Relaxed structures from a DFT study of these cases:
- a Si dangling bond (backed by two O and one Si) with B in place of the Si near the interface of SiO2 on Si0.75Ge0.25(110) strained to Si
- a Si dangling bond (backed by two O and one Si) near the interface of SiO2 on Si0.75Ge0.25(110) strained to Si

They can include metastable forms and reference structures, such as a clean host or a free molecule. Learned potentials proposed many of the starting structures, and made any amorphous part.

A periodic cell (BGe24H5O73Si127, charge -2), relaxed in r2SCAN:
230
Lattice="10.8886 0 0 0 11.5491 0 -0.1192 0.8476 31.2664" pbc="T T T"
Si 1.475 0.315 0.635
Si 1.49 4.096 0.562
Si 7.95 6.067 0.636
Si 7.914 2.156 0.652
Si 2.848 6.034 0.694
Si 1.447 7.896 0.663
Si 2.713 9.876 0.715
Si 2.879 2.199 0.788
Si 6.662 4.128 0.849
Si 6.693 8.026 0.848
Si 8.056 9.924 0.82
Si 6.616 0.206 0.864
Si 10.877 0.293 2.511
Si 9.48 2.192 2.458
Si 0 4.109 2.456
Si 9.478 6.015 2.468
Ge -0.001 7.942 2.575
Si 9.523 9.915 2.625
Si 4.014 6.041 2.723
Si 3.976 9.897 2.698
Si 5.335 0.24 2.793
Si 4.029 2.172 2.795
Ge 5.385 4.113 2.824
Ge 5.381 7.987 2.801
Si 1.225 0.262 4.539
Si 8.159 2.181 4.473
Si 1.271 4.158 4.494
Si 8.192 6.037 4.511
Si 6.78 0.284 4.623
Si 2.656 6.038 4.619
Si 1.282 7.926 4.615
Ge 2.63 9.888 4.64
Ge 8.174 9.892 4.615
Ge 2.597 2.192 4.654
Si 6.855 4.118 4.668
Si 6.812 7.933 4.679
Si 10.851 0.236 6.515
Ge 9.474 2.172 6.492
Ge -0.015 4.156 6.51
Si 4.084 6.038 6.505
Si 9.489 6.083 6.472
Si 5.459 0.249 6.573
Ge 4.08 2.211 6.597
Si 5.477 4.145 6.567
Si -0.026 7.966 6.555
Si 5.432 7.965 6.58
Si 4.082 9.895 6.569
Si 9.516 9.883 6.592
Ge 8.13 6.062 8.438
Ge 1.35 0.272 8.474
Si 6.801 0.266 8.497
Si 2.711 2.224 8.544
Si 8.135 2.193 8.486
Si 1.341 4.107 8.483
Si 6.782 4.104 8.495
Ge 2.724 6.051 8.48
Si 1.344 8.006 8.478
Si 6.758 8.018 8.527
Si 2.747 9.88 8.508
Si 8.16 9.9 8.516
Si 9.513 2.194 10.396
Si 0.012 4.086 10.421
Si 4.098 6.099 10.443
Ge 9.575 6.074 10.416
Si 0.045 8.03 10.448
Si 9.542 9.91 10.42
Si -0.008 11.83 10.447
Si 4.031 2.206 10.468
Ge 5.43 4.129 10.463
Si 5.448 7.996 10.485
Si 4.056 9.869 10.46
Ge 5.427 11.821 10.455
Si 8.161 2.202 12.326
Si 2.714 2.198 12.408
Si 1.35 4.118 12.359
Si 6.809 4.11 12.412
Ge 2.709 6.078 12.372
Ge 8.164 6.068 12.403
Si 1.334 8.03 12.41
Si 6.764 8.002 12.434
Si 2.742 9.901 12.418
Ge 8.187 9.908 12.398
Si 1.383 11.814 12.357
Si 6.802 11.851 12.409
Ge 9.575 2.229 14.245
Si 4.108 2.193 14.322
Si 5.475 4.099 14.343
Si 0.048 4.175 14.307
Ge 4.138 6.088 14.345
Si 9.572 6.084 14.313
Si 5.461 11.835 14.346
Si 0.007 8 14.353
Si 5.46 8.059 14.4
Si 4.061 9.941 14.4
Si 9.52 9.882 14.387
Ge 0.061 11.786 14.352
Si 1.496 4.12 16.162
Ge 8.153 6.099 16.231
Si 2.815 2.188 16.272
Ge 8.261 2.205 16.264
Si 6.828 4.117 16.254
Si 2.754 6.062 16.282
Si 8.145 9.913 16.299
Si 6.812 11.832 16.27
Si 1.391 11.867 16.34
Ge 1.32 7.999 16.388
Si 6.736 8.045 16.394
Si 2.743 9.94 16.388
Si 0.225 4.228 18.073
Si 9.585 5.987 18.103
Si 4.163 2.203 18.207
Si 9.722 2.348 18.166
Si 5.513 4.116 18.193
Si 4.098 5.983 18.186
Si 9.481 9.961 18.218
Si 5.491 11.808 18.211
Si 5.316 7.964 18.345
Si -0.001 11.831 18.251
Si 10.781 7.994 18.381
Si 4.03 9.992 18.381
H 3.269 2.22 19.407
O 8.665 2.754 19.376
O 8.657 5.515 19.4
O 1.05 4.424 19.518
O 6.469 11.743 19.548
O 6.425 4.125 19.585
O 3.273 5.871 19.614
O 8.579 10.114 19.61
O 0.882 11.609 19.638
O 6.112 7.687 19.796
O 3.172 10.304 19.788
Si 8.003 4.128 19.921
B 0.867 7.98 20.197
Si 1.953 5.426 20.411
Si 1.771 10.617 20.55
Si 7.452 10.868 20.473
O 1.184 6.805 20.825
O 1.099 9.158 20.847
Si 6.101 8.209 21.313
O 6.66 9.727 21.317
O 8.284 4.084 21.493
O 8.088 11.901 21.55
O 2.378 4.644 21.762
O 4.618 8.248 21.99
O 1.885 11.367 21.982
O 6.955 7.22 22.299
O 2.929 2.13 22.503
O 4.847 3.964 22.557
Si 3.243 3.707 22.727
Si 8.689 4.601 22.939
Si 7.638 0.846 23.018
O 6.53 2.014 22.979
O 9.157 6.164 22.992
Si 1.995 0.959 23.123
O 9.918 3.731 23.506
Si 8.075 7.275 23.481
O 0.605 1.633 23.62
Si 6.012 3.425 23.563
Si 4.431 8.348 23.594
O 8.398 8.87 23.654
O 7.296 4.395 23.774
O 6.956 11.165 23.786
O 8.924 1.315 23.851
O 3.207 9.31 23.977
Si 10.151 2.289 24.207
O 4.082 6.873 24.192
O 2.862 4.01 24.284
O 5.808 8.906 24.259
Si 7.207 9.714 24.406
O 2.647 11.811 24.445
H 0.396 9.194 24.759
O 0.78 10.07 24.83
O 5.298 3.282 25.021
O 7.806 6.841 25.04
Si 2.377 10.293 24.962
Si 3.853 3.79 25.555
Si 3.57 6.704 25.725
O 10.123 2.53 25.816
O 1.966 6.966 25.818
O 7.594 9.931 25.96
O 10.261 7.152 26.117
O 9.044 4.874 26.334
O 3.958 5.237 26.287
Si 8.783 6.471 26.283
O 3.255 2.674 26.535
O 2.86 10.054 26.496
H 6.665 12.256 26.494
O 4.327 7.847 26.565
Si 0.781 7.036 26.917
Si 9.444 3.439 26.974
Si 6.766 10.886 26.995
O 5.306 10.258 27.169
Si 4.052 9.277 27.276
O 8.109 2.792 27.631
O 8.106 7.038 27.629
O 1.351 1.313 27.792
O 0.869 5.755 27.868
O 0.997 8.309 27.871
Si 2.632 2.276 27.961
O 10.454 3.601 28.229
O 7.471 10.867 28.445
O 9.85 12.025 28.555
O 2.16 3.634 28.71
O 9.676 9.424 28.711
Si 0.782 4.473 28.831
O 3.836 8.891 28.834
O 3.718 1.473 28.853
O 7.346 4.949 28.899
Si 7.423 3.35 28.997
Si 7.391 6.547 28.992
Si 0.525 12.124 28.969
O 5.9 2.832 29.065
O 5.884 7.143 29.061
Si 0.353 9.18 29.058
O 1.105 10.615 29.111
Si 8.923 10.806 29.106
Si 4.741 7.99 29.849
Si 4.78 2.058 29.929
O 8.279 2.915 30.309
O 8.285 6.976 30.281
O 0.655 1.33 30.392
O 0.548 4.889 30.369
O 0.487 8.502 30.51
O 3.751 6.986 30.643
O 8.845 10.895 30.706
O 5.507 0.901 30.786
O 5.505 8.997 30.849
H 3.523 10.741 30.827
O 3.971 3.05 30.911
H 5.577 5.022 30.989

A periodic cell (BGe24H5O73Si127, charge +2), relaxed in r2SCAN:
230
Lattice="10.8886 0 0 0 11.5491 0 -0.1192 0.8476 31.2664" pbc="T T T"
Si 1.507 4.103 0.535
Si 1.493 0.328 0.604
Si 7.937 2.161 0.628
Si 7.969 6.084 0.619
Si 1.463 7.905 0.642
Si 2.869 6.039 0.671
Si 2.731 9.883 0.692
Si 2.904 2.208 0.766
Si 6.685 4.142 0.83
Si 6.706 8.046 0.829
Si 8.078 9.941 0.796
Si 6.628 0.222 0.858
Si 9.5 2.21 2.449
Si 0.016 0.303 2.501
Si 0.028 4.122 2.45
Si 9.497 6.034 2.458
Ge 0.025 7.952 2.568
Si 9.543 9.932 2.614
Si 4.033 6.058 2.708
Si 3.986 9.914 2.686
Si 5.351 0.247 2.791
Si 4.043 2.193 2.788
Ge 5.415 4.121 2.808
Ge 5.406 7.995 2.793
Si 1.244 0.28 4.536
Si 8.172 2.192 4.456
Si 1.289 4.172 4.482
Si 8.214 6.043 4.488
Si 6.788 0.298 4.62
Si 2.682 6.046 4.602
Si 1.302 7.952 4.608
Ge 2.66 9.896 4.64
Ge 8.199 9.902 4.6
Ge 2.625 2.197 4.653
Si 6.861 4.14 4.662
Si 6.829 7.957 4.673
Si -0.02 0.238 6.51
Ge 9.474 2.18 6.473
Ge -0.003 4.144 6.495
Si 4.086 6.053 6.51
Si 9.504 6.098 6.464
Si 5.473 0.254 6.569
Ge 4.083 2.217 6.597
Si 5.484 4.143 6.561
Si -0.009 7.975 6.557
Si 5.45 7.968 6.579
Si 4.088 9.908 6.57
Si 9.518 9.897 6.584
Ge 8.15 6.055 8.431
Ge 1.35 0.28 8.478
Si 6.802 0.275 8.499
Si 2.721 2.216 8.544
Si 8.149 2.184 8.471
Si 1.343 4.119 8.488
Si 6.788 4.111 8.498
Ge 2.735 6.047 8.483
Si 1.343 8.006 8.493
Si 6.763 8.016 8.534
Si 2.753 9.871 8.512
Si 8.169 9.894 8.512
Si 9.504 2.195 10.4
Si 0.012 4.081 10.426
Si 4.09 6.094 10.443
Ge 9.557 6.071 10.418
Si 9.526 9.909 10.438
Si 4.027 2.211 10.482
Ge 5.443 4.119 10.472
Si 0.04 8.014 10.457
Si 5.454 7.982 10.492
Si 4.046 9.874 10.484
Si -0.01 11.816 10.456
Ge 5.431 11.809 10.463
Si 8.156 2.189 12.332
Si 2.713 2.184 12.423
Si 1.342 4.109 12.371
Si 6.798 4.105 12.433
Ge 2.709 6.059 12.375
Ge 8.159 6.05 12.407
Si 1.331 8.026 12.436
Si 2.735 9.896 12.443
Ge 8.184 9.896 12.416
Si 1.366 11.815 12.377
Si 6.79 11.844 12.425
Si 6.76 8.001 12.453
Si 4.086 2.179 14.339
Ge 9.545 2.223 14.257
Si 0.036 4.151 14.319
Si 9.55 6.073 14.334
Si 5.462 4.075 14.366
Ge 4.12 6.073 14.364
Si 0.002 7.977 14.385
Si 5.455 8.03 14.418
Si 4.051 9.924 14.419
Si 9.506 9.87 14.409
Ge 0.044 11.775 14.367
Si 5.451 11.818 14.359
Si 1.473 4.106 16.186
Ge 8.13 6.074 16.242
Si 2.799 2.168 16.292
Ge 8.247 2.186 16.279
Si 6.799 4.1 16.289
Si 2.742 6.04 16.292
Si 8.129 9.893 16.317
Si 6.798 11.823 16.284
Ge 1.303 7.979 16.417
Si 6.715 8.026 16.413
Si 2.726 9.918 16.401
Si 1.37 11.853 16.355
Si 0.207 4.217 18.11
Si 9.556 5.976 18.123
Si 4.14 2.18 18.237
Si 9.697 2.334 18.197
Si 5.488 4.094 18.245
Si 4.08 5.969 18.21
Si 9.457 9.949 18.247
Si 5.485 11.797 18.236
Si -0.019 11.812 18.282
Si 5.304 7.944 18.383
Si 10.757 7.979 18.4
Si 4.023 9.978 18.403
H 3.219 2.179 19.413
O 8.612 2.746 19.361
O 8.599 5.503 19.378
O 1.038 4.412 19.531
O 6.482 11.739 19.537
O 6.394 4.108 19.625
O 3.216 5.89 19.599
O 8.555 10.092 19.618
O 0.887 11.589 19.633
O 6.108 7.68 19.806
O 3.151 10.277 19.779
Si 7.977 4.119 19.956
B 0.849 7.966 20.233
Si 1.933 5.413 20.448
Si 7.442 10.864 20.502
Si 1.767 10.609 20.579
O 1.144 6.786 20.843
O 1.087 9.149 20.852
Si 6.093 8.2 21.339
O 6.626 9.728 21.309
O 8.331 4.082 21.498
O 8.092 11.901 21.549
O 2.39 4.632 21.769
O 4.605 8.228 21.991
O 1.897 11.371 21.983
O 6.968 7.218 22.297
O 2.95 2.125 22.5
O 4.861 3.97 22.561
Si 3.263 3.699 22.747
Si 7.652 0.854 23.028
O 6.553 2.029 22.966
Si 8.713 4.609 22.958
O 9.171 6.175 22.986
Si 2.015 0.963 23.138
O 9.94 3.74 23.52
Si 8.089 7.283 23.485
O 0.626 1.64 23.616
Si 6.029 3.431 23.568
Si 4.424 8.344 23.603
O 8.395 8.88 23.651
O 8.947 1.318 23.843
O 7.31 4.408 23.769
O 6.963 11.174 23.785
O 3.192 9.299 23.975
Si 10.172 2.29 24.209
O 4.096 6.868 24.206
O 5.805 8.916 24.244
O 2.879 4.001 24.299
Si 7.204 9.722 24.408
O 2.666 11.806 24.449
H 0.372 9.223 24.764
O 0.774 10.091 24.834
O 5.321 3.281 25.026
O 7.825 6.847 25.043
Si 2.373 10.289 24.964
Si 3.88 3.793 25.566
Si 3.596 6.703 25.742
O 10.145 2.523 25.82
O 1.994 6.968 25.842
O 7.578 9.934 25.968
O 10.285 7.157 26.124
O 9.066 4.879 26.336
O 3.985 5.236 26.304
Si 8.809 6.475 26.276
H 6.664 0.724 26.497
O 2.856 10.044 26.499
O 3.285 2.682 26.559
O 4.355 7.85 26.581
Si 0.802 7.041 26.924
Si 9.466 3.441 26.963
Si 6.757 10.901 26.994
O 5.298 10.281 27.199
Si 4.056 9.284 27.272
O 8.125 2.803 27.628
O 8.134 7.038 27.632
O 1.372 1.312 27.801
O 0.884 5.767 27.893
O 1.006 8.312 27.892
Si 2.648 2.283 27.968
O 10.464 3.597 28.234
O 7.468 10.884 28.452
O 9.86 12.035 28.547
O 2.168 3.628 28.748
O 9.674 9.43 28.73
Si 0.789 4.472 28.825
O 3.838 8.895 28.841
O 3.722 1.481 28.886
Si 7.453 3.358 28.987
O 7.374 4.958 28.955
Si 7.423 6.558 28.985
Si 0.531 12.128 28.959
O 5.933 2.835 29.087
O 5.918 7.157 29.084
Si 0.353 9.186 29.058
Si 8.925 10.821 29.086
O 1.104 10.621 29.152
Si 4.758 8.002 29.832
Si 4.803 2.064 29.926
O 8.31 2.913 30.311
O 8.314 7.001 30.289
O 0.646 1.337 30.397
O 0.543 4.88 30.38
O 0.48 8.508 30.527
O 3.784 6.989 30.652
O 8.859 10.93 30.701
O 5.514 0.904 30.804
H 3.57 10.755 30.831
O 4.023 3.064 30.939
O 5.501 9.007 30.864
H 5.576 5.03 30.994

A periodic cell (BGe24H5O73Si127), relaxed in r2SCAN:
230
Lattice="10.8886 0 0 0 11.5491 0 -0.1192 0.8476 31.2664" pbc="T T T"
Si 1.492 0.328 0.623
Si 7.934 2.167 0.64
Si 1.51 4.106 0.551
Si 7.967 6.085 0.629
Si 2.864 6.046 0.681
Si 1.464 7.906 0.656
Si 2.728 9.888 0.707
Si 2.898 2.21 0.779
Si 6.685 4.141 0.84
Si 6.71 8.041 0.839
Si 8.074 9.939 0.808
Si 6.635 0.22 0.861
Si 0.008 0.308 2.511
Si 9.5 2.208 2.459
Si 0.022 4.128 2.46
Si 9.497 6.031 2.464
Ge 0.019 7.957 2.575
Si 9.543 9.93 2.622
Si 4.033 6.053 2.714
Si 3.992 9.91 2.696
Si 5.351 0.253 2.79
Si 4.048 2.187 2.793
Ge 5.406 4.128 2.814
Ge 5.399 8 2.794
Si 1.245 0.275 4.546
Si 8.167 2.199 4.469
Si 1.291 4.165 4.494
Si 8.206 6.048 4.496
Si 6.791 0.294 4.622
Si 2.674 6.052 4.606
Si 1.304 7.948 4.614
Ge 2.65 9.906 4.639
Ge 8.19 9.909 4.605
Ge 2.619 2.204 4.652
Si 6.862 4.134 4.662
Si 6.83 7.951 4.671
Si 10.859 0.249 6.513
Ge 9.474 2.174 6.482
Ge -0.012 4.154 6.5
Si 4.088 6.047 6.508
Si 9.504 6.091 6.469
Si 5.466 0.261 6.566
Ge 4.084 2.212 6.597
Si 5.478 4.149 6.56
Si -0.018 7.983 6.556
Si 5.443 7.975 6.573
Si 4.089 9.902 6.565
Si 9.519 9.893 6.584
Ge 8.136 6.065 8.431
Ge 1.355 0.271 8.474
Si 6.801 0.269 8.495
Si 2.712 2.224 8.539
Si 8.136 2.193 8.47
Si 1.344 4.111 8.486
Si 6.785 4.106 8.497
Ge 2.727 6.054 8.479
Si 1.347 7.999 8.484
Si 6.76 8.008 8.527
Si 2.748 9.877 8.505
Si 8.157 9.901 8.505
Si 9.502 2.191 10.395
Si 0.003 4.089 10.419
Si 4.089 6.088 10.435
Ge 9.557 6.065 10.408
Si 0.032 8.022 10.443
Si 9.527 9.903 10.424
Si -0.02 11.823 10.443
Si 4.025 2.205 10.473
Ge 5.43 4.128 10.464
Si 5.444 7.989 10.482
Si 4.05 9.865 10.472
Ge 5.419 11.818 10.452
Si 8.147 2.195 12.322
Si 2.702 2.19 12.409
Si 1.338 4.104 12.362
Si 6.797 4.098 12.419
Ge 2.696 6.067 12.363
Ge 8.151 6.056 12.397
Si 1.327 8.022 12.42
Si 6.759 7.995 12.439
Si 2.727 9.902 12.423
Ge 8.177 9.901 12.399
Si 1.366 11.807 12.361
Si 6.791 11.836 12.409
Ge 9.547 2.215 14.244
Si 4.085 2.175 14.321
Si 5.454 4.081 14.347
Si 0.027 4.155 14.308
Ge 4.117 6.07 14.346
Si 9.549 6.069 14.321
Ge 0.036 11.779 14.347
Si 5.445 11.823 14.339
Si -0.008 7.983 14.369
Si 5.444 8.037 14.4
Si 4.049 9.922 14.398
Si 9.503 9.865 14.389
Si 1.474 4.103 16.17
Ge 8.123 6.079 16.231
Si 2.793 2.169 16.271
Ge 8.239 2.19 16.262
Si 6.799 4.097 16.268
Si 2.737 6.043 16.278
Si 8.121 9.896 16.298
Si 1.368 11.849 16.336
Si 6.794 11.82 16.268
Ge 1.304 7.975 16.395
Si 6.71 8.024 16.394
Si 2.721 9.921 16.383
Si 0.202 4.216 18.086
Si 9.555 5.973 18.105
Si 4.138 2.183 18.214
Si 9.694 2.332 18.174
Si 5.487 4.096 18.217
Si 4.079 5.967 18.19
Si 9.453 9.95 18.222
Si 5.477 11.798 18.216
Si -0.024 11.815 18.258
Si 5.296 7.945 18.362
Si 10.752 7.982 18.378
Si 4.019 9.979 18.382
H 3.226 2.192 19.398
O 8.627 2.743 19.363
O 8.61 5.503 19.38
O 1.03 4.405 19.52
O 6.463 11.736 19.536
O 6.396 4.105 19.602
O 3.222 5.877 19.592
O 8.555 10.099 19.605
O 0.872 11.59 19.625
O 6.099 7.678 19.798
O 3.148 10.283 19.768
Si 7.977 4.116 19.933
B 0.843 7.966 20.206
Si 1.928 5.411 20.422
Si 7.437 10.863 20.481
Si 1.759 10.607 20.555
O 1.145 6.787 20.823
O 1.085 9.145 20.839
Si 6.091 8.2 21.323
O 6.635 9.724 21.306
O 8.3 4.079 21.489
O 8.081 11.899 21.542
O 2.375 4.634 21.759
O 4.606 8.234 21.989
O 1.884 11.366 21.971
O 6.957 7.217 22.295
O 2.932 2.125 22.495
O 4.847 3.965 22.552
Si 3.245 3.7 22.732
Si 8.694 4.604 22.942
Si 7.639 0.849 23.016
O 6.538 2.022 22.965
O 9.159 6.167 22.98
Si 1.998 0.957 23.122
O 9.922 3.733 23.507
Si 8.081 7.279 23.479
O 0.608 1.633 23.61
Si 6.014 3.427 23.558
Si 4.425 8.345 23.597
O 8.393 8.875 23.644
O 8.93 1.314 23.841
O 7.296 4.403 23.765
O 6.953 11.169 23.778
O 3.198 9.303 23.974
Si 10.156 2.287 24.203
O 4.088 6.87 24.199
O 5.805 8.909 24.249
O 2.866 4.003 24.287
Si 7.204 9.718 24.401
O 2.65 11.805 24.438
H 0.377 9.206 24.809
O 0.775 10.078 24.835
O 5.305 3.279 25.016
O 7.824 6.846 25.04
Si 2.374 10.289 24.963
Si 3.863 3.791 25.556
Si 3.586 6.704 25.736
O 10.132 2.527 25.813
O 1.984 6.97 25.837
O 7.59 9.936 25.956
O 10.28 7.164 26.124
O 9.066 4.882 26.334
O 3.972 5.234 26.291
Si 8.804 6.478 26.28
H 6.673 0.718 26.492
O 3.268 2.679 26.546
O 2.863 10.048 26.496
O 4.347 7.848 26.574
Si 0.797 7.043 26.928
Si 9.461 3.443 26.966
Si 6.768 10.896 26.99
O 5.308 10.273 27.176
Si 4.061 9.282 27.273
O 8.123 2.804 27.629
O 8.128 7.043 27.63
O 1.367 1.318 27.803
O 0.878 5.765 27.887
O 1.01 8.314 27.89
Si 2.646 2.285 27.968
O 10.468 3.599 28.228
O 7.477 10.877 28.443
O 9.86 12.036 28.554
O 2.171 3.637 28.731
O 9.683 9.432 28.715
Si 0.79 4.474 28.833
O 3.848 8.898 28.837
O 3.729 1.486 28.871
O 7.37 4.959 28.927
Si 7.447 3.361 28.994
Si 7.418 6.559 28.992
Si 0.533 12.132 28.971
O 5.925 2.842 29.078
O 5.913 7.159 29.076
Si 0.358 9.19 29.064
O 1.11 10.624 29.136
Si 8.93 10.817 29.095
Si 4.76 8.005 29.843
Si 4.801 2.069 29.93
O 8.305 2.919 30.311
O 8.313 6.991 30.287
O 0.653 1.34 30.401
O 0.549 4.884 30.379
O 0.482 8.518 30.527
O 3.779 6.995 30.65
O 8.86 10.912 30.702
O 5.521 0.911 30.796
H 3.555 10.752 30.835
O 4.005 3.064 30.928
O 5.512 9.014 30.858
H 5.588 5.036 30.992

A periodic cell (BGe24H5O73Si127), relaxed in HSE06:
230
Lattice="10.8886 0 0 0 11.5491 0 -0.1192 0.8476 31.2664" pbc="T T T"
Si 1.497 0.327 0.647
Si 1.51 4.104 0.558
Si 7.962 6.088 0.637
Si 7.933 2.173 0.661
Si 2.862 6.048 0.686
Si 1.465 7.909 0.67
Si 2.729 9.888 0.732
Si 2.898 2.211 0.796
Si 6.703 8.042 0.847
Si 8.061 9.944 0.815
Si 6.628 0.23 0.876
Si 6.683 4.145 0.857
Si 0.003 0.31 2.523
Si 9.499 2.211 2.474
Si 0.019 4.131 2.465
Si 9.493 6.031 2.471
Ge 0.013 7.958 2.584
Si 9.539 9.933 2.623
Si 4.028 6.055 2.72
Si 3.992 9.913 2.714
Si 5.347 0.256 2.804
Si 4.05 2.189 2.804
Ge 5.405 4.133 2.831
Ge 5.395 8 2.805
Si 8.165 2.201 4.476
Si 1.288 4.17 4.496
Si 8.207 6.05 4.501
Si 1.239 0.276 4.553
Si 6.79 0.297 4.63
Si 2.671 6.054 4.611
Si 1.302 7.949 4.622
Ge 8.19 9.911 4.609
Ge 2.613 2.207 4.658
Si 6.865 4.137 4.674
Si 6.831 7.95 4.679
Ge 2.647 9.908 4.653
Si 10.857 0.248 6.518
Ge 9.474 2.175 6.485
Ge -0.013 4.158 6.502
Si 4.09 6.049 6.507
Si 9.505 6.096 6.47
Si 5.467 0.263 6.571
Ge 4.085 2.214 6.599
Si 5.479 4.152 6.565
Si -0.019 7.986 6.56
Si 5.443 7.976 6.576
Si 4.093 9.903 6.573
Si 9.519 9.894 6.586
Ge 8.135 6.068 8.429
Ge 1.357 0.271 8.474
Si 6.803 0.27 8.496
Si 2.712 2.227 8.54
Si 8.135 2.195 8.471
Si 1.346 4.112 8.486
Si 6.786 4.107 8.498
Ge 2.728 6.056 8.477
Si 1.348 8.003 8.482
Si 6.76 8.012 8.528
Si 2.751 9.877 8.507
Si 8.157 9.903 8.504
Si 9.503 2.192 10.391
Si 0.004 4.088 10.416
Si 4.091 6.093 10.431
Ge 9.561 6.068 10.403
Si 0.034 8.027 10.439
Si 9.528 9.905 10.418
Si -0.02 11.825 10.44
Ge 5.418 11.819 10.45
Si 4.024 2.207 10.47
Ge 5.429 4.13 10.462
Si 5.445 7.992 10.48
Si 4.051 9.864 10.471
Si 8.148 2.197 12.315
Si 2.701 2.191 12.402
Si 1.34 4.104 12.355
Si 6.799 4.098 12.412
Ge 2.695 6.071 12.356
Ge 8.153 6.058 12.39
Si 1.328 8.028 12.413
Si 6.76 7.997 12.435
Si 2.729 9.904 12.418
Ge 8.178 9.903 12.393
Si 1.368 11.808 12.353
Si 6.792 11.84 12.404
Ge 9.55 2.218 14.233
Si 4.087 2.176 14.308
Si 5.454 4.081 14.334
Si 0.031 4.159 14.299
Ge 4.121 6.073 14.336
Si 9.554 6.072 14.311
Ge 0.039 11.778 14.337
Si 5.447 11.825 14.331
Si -0.007 7.986 14.358
Si 5.446 8.042 14.392
Si 4.051 9.925 14.388
Si 9.504 9.864 14.382
Si 1.482 4.105 16.156
Si 6.801 4.099 16.248
Ge 8.122 6.084 16.214
Si 2.799 2.171 16.255
Ge 8.24 2.191 16.251
Si 2.741 6.046 16.267
Si 8.12 9.898 16.286
Si 6.795 11.82 16.257
Si 1.376 11.852 16.322
Ge 1.303 7.977 16.384
Si 6.709 8.029 16.386
Si 2.722 9.922 16.368
Si 0.208 4.223 18.069
Si 9.558 5.975 18.086
Si 4.147 2.183 18.193
Si 9.704 2.338 18.157
Si 5.493 4.096 18.194
Si 4.084 5.965 18.178
Si 9.455 9.958 18.207
Si -0.018 11.819 18.237
Si 5.476 11.795 18.202
Si 5.293 7.947 18.354
Si 10.747 7.985 18.363
Si 4.014 9.98 18.367
H 3.235 2.195 19.374
O 8.648 2.745 19.351
O 8.62 5.499 19.359
O 1.031 4.415 19.502
O 6.454 11.725 19.523
O 6.411 4.098 19.568
O 3.224 5.872 19.575
O 8.565 10.124 19.588
O 0.87 11.59 19.605
O 3.139 10.284 19.748
O 6.092 7.685 19.789
Si 7.987 4.115 19.911
B 0.843 7.968 20.186
Si 1.93 5.415 20.405
Si 1.753 10.609 20.536
Si 7.439 10.867 20.467
O 1.154 6.794 20.798
O 1.082 9.146 20.814
Si 6.104 8.2 21.314
O 6.654 9.718 21.289
O 8.297 4.083 21.468
O 8.067 11.906 21.532
O 2.373 4.641 21.744
O 4.626 8.237 21.99
O 1.864 11.365 21.954
O 6.973 7.22 22.283
O 2.888 2.127 22.472
O 4.828 3.935 22.537
Si 3.226 3.693 22.717
Si 8.678 4.593 22.926
Si 7.628 0.836 23.011
O 6.526 2.006 22.974
O 9.153 6.151 22.977
Si 1.972 0.953 23.107
Si 5.998 3.415 23.547
O 9.892 3.711 23.497
Si 8.086 7.27 23.476
O 0.583 1.618 23.609
Si 4.441 8.346 23.595
O 8.406 8.863 23.645
O 7.273 4.398 23.734
O 8.914 1.293 23.843
O 6.948 11.146 23.759
O 3.232 9.328 23.964
Si 10.133 2.274 24.202
O 4.067 6.882 24.195
O 5.827 8.883 24.25
O 2.857 3.995 24.272
Si 7.215 9.706 24.395
O 2.642 11.812 24.417
H 0.425 9.18 24.767
O 0.803 10.057 24.827
O 5.292 3.28 25.005
O 7.834 6.838 25.037
Si 2.395 10.297 24.952
Si 3.851 3.791 25.541
Si 3.572 6.708 25.73
O 10.108 2.525 25.808
O 1.974 6.971 25.847
O 7.604 9.943 25.943
O 10.275 7.147 26.146
O 9.049 4.875 26.339
O 3.96 5.236 26.269
Si 8.797 6.47 26.288
O 3.257 2.686 26.538
O 2.892 10.061 26.482
H 6.663 12.265 26.475
O 4.338 7.844 26.57
Si 0.793 7.048 26.943
Si 9.457 3.443 26.971
Si 6.78 10.897 26.977
O 5.332 10.253 27.176
Si 4.075 9.28 27.267
O 8.114 7.034 27.634
O 8.133 2.806 27.659
O 1.382 1.318 27.828
O 0.89 5.784 27.916
O 1.002 8.325 27.895
Si 2.654 2.295 27.968
O 10.482 3.614 28.212
O 7.499 10.893 28.422
O 9.879 12.039 28.578
O 2.178 3.647 28.724
O 9.689 9.441 28.739
Si 0.799 4.48 28.836
O 3.863 8.899 28.831
O 3.75 1.51 28.864
O 7.376 4.962 28.947
Si 7.458 3.367 29.02
Si 7.414 6.558 29.002
Si 0.549 12.131 28.992
O 5.938 2.853 29.11
O 5.91 7.151 29.088
Si 0.363 9.196 29.077
Si 8.935 10.826 29.102
O 1.121 10.624 29.151
Si 4.759 8.004 29.847
Si 4.803 2.083 29.944
O 8.312 2.934 30.338
O 8.304 6.993 30.298
O 0.669 1.33 30.423
O 0.559 4.87 30.386
O 0.492 8.526 30.538
O 3.771 7.006 30.655
O 8.829 10.921 30.704
O 5.512 0.926 30.816
O 3.993 3.067 30.937
O 5.512 9.006 30.864
H 3.558 10.754 30.863
H 5.584 5.033 31.012
